Relaxed structures: C2/m TaAs2(10-1) on I4/mmm Ba2ZrO4(110)

4 cells of TaAs2(10-1) on 3 of Ba2ZrO4(110), with [1-21] along [3-3-1]; the film is strained by +2.0% and −1.4% in the plane and −0.1% along its normal. The learned potential PET-MAD placed the film on the substrate, for up to three pairs of terminations. DFT then relaxed up to 6 Å on each side of the interface, with the rest of the substrate held and the rest of the film rigid, and the same atoms of each slab alone.

The interface (64 As, 42 Ba, 84 O, 32 Ta and 21 Zr atoms), relaxed in r2SCAN+rVV10:
243
Lattice="-8.8706 -6.7154 0 8.8706 -6.7154 0 0 0 48" pbc="T T F"
O -4.885 -6.711 6.514
O 1.029 -6.711 6.514
O 6.943 -6.711 6.514
O 0.184 -11.411 7.547
O -2.772 -8.731 7.535
O 3.141 -8.731 7.535
O -2.773 -4.695 7.547
O 3.141 -4.695 7.547
O 0.185 -2.016 7.535
Ba -6.04 -8.765 7.59
Ba -0.126 -8.765 7.59
Ba 5.787 -8.765 7.59
Zr -3.233 -6.714 7.556
Zr 2.681 -6.714 7.556
Zr 8.595 -6.714 7.556
Ba -6.041 -4.66 7.594
Ba -0.127 -4.66 7.594
Ba 5.787 -4.66 7.594
O -7.26 -6.715 8.935
O -1.346 -6.715 8.935
O 4.568 -6.715 8.935
O -4.276 -6.718 9.232
O 1.638 -6.718 9.232
O 7.551 -6.718 9.232
O -5.917 -8.843 10.499
O -0.003 -8.843 10.499
O 5.911 -8.843 10.499
Zr -5.942 -6.716 10.507
Zr -0.029 -6.716 10.507
Zr 5.885 -6.716 10.507
O -5.91 -4.589 10.499
O 0.004 -4.589 10.499
O 5.918 -4.589 10.499
Ba 0.011 -11.455 10.552
Ba -2.942 -8.69 10.553
Ba 2.972 -8.69 10.553
Ba -2.946 -4.739 10.552
Ba 2.967 -4.739 10.552
Ba 0.015 -1.974 10.553
O -7.392 -6.715 12.016
O -4.435 -6.715 12.016
O -1.478 -6.715 12.016
O 1.478 -6.715 12.016
O 4.435 -6.715 12.016
O 7.392 -6.715 12.016
O 0 -11.312 13.495
O -2.957 -8.834 13.495
O 2.957 -8.834 13.495
Ba -5.914 -8.698 13.495
Ba 0 -8.698 13.495
Ba 5.914 -8.698 13.495
Zr -2.957 -6.715 13.495
Zr 2.957 -6.715 13.495
Ba -5.914 -4.733 13.495
Ba 0 -4.733 13.495
Ba 5.914 -4.733 13.495
O -2.957 -4.597 13.495
O 2.957 -4.597 13.495
O 0 -2.119 13.495
Zr 0 0 13.495
O -7.392 -6.715 14.973
O -4.435 -6.715 14.973
O -1.478 -6.715 14.973
O 1.478 -6.715 14.973
O 4.435 -6.715 14.973
O 7.392 -6.715 14.973
Ba 0 -11.448 16.451
O -5.914 -8.834 16.451
O 0 -8.834 16.451
O 5.914 -8.834 16.451
Ba -2.957 -8.698 16.451
Ba 2.957 -8.698 16.451
Zr -5.914 -6.715 16.451
Zr 0 -6.715 16.451
Zr 5.914 -6.715 16.451
Ba -2.957 -4.733 16.451
Ba 2.957 -4.733 16.451
O -5.914 -4.597 16.451
O 0 -4.597 16.451
O 5.914 -4.597 16.451
Ba 0 -1.982 16.451
O -7.392 -6.715 17.93
O -4.435 -6.715 17.93
O -1.478 -6.715 17.93
O 1.478 -6.715 17.93
O 4.435 -6.715 17.93
O 7.392 -6.715 17.93
O 0 -11.312 19.408
O -2.957 -8.834 19.408
O 2.957 -8.834 19.408
Ba -5.914 -8.698 19.408
Ba 0 -8.698 19.408
Ba 5.914 -8.698 19.408
Zr -2.957 -6.715 19.408
Zr 2.957 -6.715 19.408
Ba -5.914 -4.733 19.408
Ba 0 -4.733 19.408
Ba 5.914 -4.733 19.408
O -2.957 -4.597 19.408
O 2.957 -4.597 19.408
O 0 -2.119 19.408
Zr 0 0 19.408
O -7.392 -6.715 20.887
O -4.435 -6.715 20.887
O -1.478 -6.715 20.887
O 1.478 -6.715 20.887
O 4.435 -6.715 20.887
O 7.392 -6.715 20.887
Ba 2.94 -4.699 22.234
O -0.039 -4.589 22.222
O -5.966 -8.832 22.27
O 5.952 -8.841 22.347
Ba -2.911 -8.742 22.272
Ba 2.929 -8.718 22.257
Zr -5.934 -6.74 22.344
O 5.933 -4.618 22.3
Ba -0.006 -11.432 22.365
O -0.012 -8.791 22.37
Zr -0.023 -6.67 22.416
Zr 5.92 -6.717 22.354
Ba -2.927 -4.742 22.37
O -5.884 -4.634 22.36
Ba -0.022 -2.006 22.36
O 1.658 -6.677 23.635
O 7.483 -6.693 23.824
O -4.412 -6.869 23.859
O -7.319 -6.732 23.948
O 4.721 -6.743 24.019
O -1.223 -6.582 24.149
O -2.517 -8.816 24.84
O 3.093 -8.744 24.929
O 3.246 -4.659 24.924
O 0.123 -11.371 25.101
Ba -6.049 -8.846 25.091
Zr 2.943 -6.67 25.082
O -3.056 -4.791 25.145
Ba -5.871 -4.622 25.115
Ba 5.888 -8.788 25.249
Ba 5.94 -4.585 25.247
O 0.018 -2.05 25.181
Zr -3.012 -6.888 25.285
Zr 8.783 -6.686 25.323
Ba 0.062 -8.816 25.447
Ba -0.274 -4.568 25.861
O 1.46 -6.609 26.552
O -4.317 -7.816 26.752
O 7.169 -6.637 26.751
As -6.599 -6.345 27.869
As 2.498 -9.791 27.972
As 2.391 -3.252 27.953
As 2.437 -6.483 28.133
As -2.545 -9.842 28.28
As 6.255 -6.548 28.342
As -2.48 -6.31 28.295
As -2.635 -3.178 28.347
Ta -4.45 -8.043 28.67
Ta 4.359 -4.781 29.044
Ta 4.317 -8.151 29.079
Ta -4.601 -4.753 29.1
Ta 1.451 -1.431 29.645
Ta 1.317 -11.459 29.688
Ta 1.32 -8.154 29.747
Ta 1.382 -4.774 29.762
As -0.753 -9.823 29.96
As 8.207 -6.506 29.986
As -0.696 -6.425 30.012
As -0.669 -3.102 30.014
As -5.717 -6.493 30.77
As 3.137 -6.462 30.833
As 3.194 -3.067 30.779
As 3.097 -9.801 30.852
As -3.269 -8.12 31.412
As 5.602 -4.783 31.443
As 5.597 -8.131 31.451
As -3.285 -4.764 31.463
As 0.52 -1.421 32.114
As 0.509 -11.517 32.161
As 0.485 -8.12 32.191
As 0.494 -4.749 32.192
Ta -1.488 -9.812 32.606
Ta 7.379 -6.468 32.597
Ta -1.502 -6.447 32.618
Ta -1.493 -3.083 32.623
Ta -4.491 -9.811 33.205
Ta 4.379 -9.811 33.205
Ta -4.491 -6.454 33.205
Ta 4.379 -6.454 33.205
As 2.368 -11.494 33.726
As -6.503 -8.136 33.726
As 2.368 -8.136 33.726
As 2.368 -4.779 33.726
As -2.718 -8.126 34.383
As 6.153 -8.126 34.383
As -2.718 -4.768 34.383
As 6.153 -4.768 34.383
As -0.25 -13.174 35.09
As -0.25 -9.816 35.09
As -0.25 -6.458 35.09
As -0.25 -3.101 35.09
As 3.531 -9.814 35.734
As -5.339 -6.456 35.734
As 3.531 -6.456 35.734
As 3.531 -3.099 35.734
Ta 1.527 -11.488 36.266
Ta 1.527 -8.13 36.266
Ta 1.527 -4.772 36.266
Ta 1.527 -1.415 36.266
Ta -1.49 -11.491 36.857
Ta -1.49 -8.133 36.857
Ta -1.49 -4.776 36.857
Ta -1.49 -1.418 36.857
As -3.494 -9.813 37.334
As -3.494 -6.455 37.334
As 5.377 -6.455 37.334
As -3.494 -3.097 37.334
As 0.28 -13.169 38.014
As 0.28 -9.811 38.014
As 0.28 -6.453 38.014
As 0.28 -3.096 38.014
As -6.086 -8.134 38.628
As 2.785 -8.134 38.628
As -6.086 -4.776 38.628
As 2.785 -4.776 38.628
As -2.29 -11.495 39.505
As -2.29 -8.137 39.505
As 6.581 -8.137 39.505
As -2.29 -4.779 39.505
Ta -4.373 -9.813 39.815
Ta 4.497 -9.813 39.815
Ta -4.373 -6.455 39.815
Ta 4.497 -6.455 39.815
Ta 1.529 -9.812 40.356
Ta -7.341 -6.454 40.356
Ta 1.529 -6.454 40.356
Ta 1.529 -3.097 40.356
As -0.364 -11.492 41.036
As -0.364 -8.135 41.036
As -0.364 -4.777 41.036
As -0.364 -1.419 41.036
As -5.556 -8.137 41.534
As 3.315 -8.137 41.534
As -5.556 -4.779 41.534
As 3.315 -4.779 41.534

The strained slab of C2/m TaAs2(10-1) alone (64 As and 32 Ta atoms), relaxed in r2SCAN+rVV10:
96
Lattice="-8.8706 -6.7154 0 8.8706 -6.7154 0 0 0 26.88" pbc="T T F"
As 2.528 -9.86 6.615
As -6.343 -6.502 6.615
As 2.528 -6.502 6.615
As 2.528 -3.144 6.616
As -2.666 -9.86 7.125
As -2.666 -6.502 7.125
As 6.205 -6.502 7.126
As -2.666 -3.144 7.125
Ta -4.538 -8.181 7.801
Ta 4.333 -8.181 7.801
Ta -4.538 -4.823 7.801
Ta 4.333 -4.823 7.801
Ta 1.357 -11.538 8.34
Ta 1.357 -8.181 8.34
Ta 1.357 -4.823 8.34
Ta 1.357 -1.465 8.34
As -0.727 -9.859 8.672
As -0.727 -6.502 8.672
As 8.143 -6.502 8.672
As -0.727 -3.144 8.672
As 3.1 -9.86 9.524
As -5.77 -6.502 9.524
As 3.1 -6.502 9.524
As 3.1 -3.144 9.524
As -3.294 -8.179 10.176
As 5.577 -8.179 10.176
As -3.294 -4.822 10.176
As 5.577 -4.822 10.176
As 0.501 -11.537 10.834
As 0.501 -8.179 10.834
As 0.501 -4.822 10.834
As 0.501 -1.464 10.834
Ta -1.494 -9.857 11.308
Ta -1.494 -6.5 11.308
Ta 7.376 -6.5 11.308
Ta -1.494 -3.142 11.308
Ta -4.511 -9.859 11.909
Ta 4.36 -9.859 11.909
Ta -4.511 -6.501 11.909
Ta 4.36 -6.501 11.909
As 2.348 -11.541 12.43
As -6.522 -8.184 12.43
As 2.348 -8.184 12.43
As 2.348 -4.826 12.43
As -2.737 -8.173 13.087
As 6.133 -8.173 13.087
As -2.737 -4.815 13.087
As 6.133 -4.815 13.087
As -0.269 -13.221 13.793
As -0.269 -9.864 13.793
As -0.269 -6.506 13.793
As -0.269 -3.148 13.793
As 3.512 -9.862 14.438
As -5.359 -6.504 14.438
As 3.512 -6.504 14.438
As 3.512 -3.146 14.438
Ta 1.507 -11.535 14.969
Ta 1.507 -8.177 14.969
Ta 1.507 -4.82 14.969
Ta 1.507 -1.462 14.969
Ta -1.51 -11.539 15.56
Ta -1.51 -8.181 15.56
Ta -1.51 -4.823 15.56
Ta -1.509 -1.465 15.56
As -3.513 -9.86 16.037
As -3.513 -6.502 16.037
As 5.357 -6.502 16.037
As -3.513 -3.145 16.037
As 0.26 -13.216 16.718
As 0.26 -9.858 16.718
As 0.261 -6.501 16.718
As 0.26 -3.143 16.718
As -6.105 -8.181 17.332
As 2.765 -8.181 17.332
As -6.105 -4.824 17.332
As 2.765 -4.824 17.332
As -2.309 -11.542 18.209
As -2.309 -8.184 18.209
As 6.561 -8.184 18.209
As -2.309 -4.827 18.209
Ta -4.393 -9.861 18.519
Ta 4.478 -9.861 18.519
Ta -4.393 -6.503 18.519
Ta 4.478 -6.503 18.519
Ta 1.51 -9.86 19.06
Ta -7.361 -6.502 19.06
Ta 1.51 -6.502 19.06
Ta 1.51 -3.144 19.06
As -0.383 -11.54 19.74
As -0.383 -8.182 19.74
As -0.383 -4.824 19.74
As -0.383 -1.467 19.74
As -5.575 -8.185 20.238
As 3.295 -8.185 20.238
As -5.575 -4.827 20.238
As 3.295 -4.827 20.238
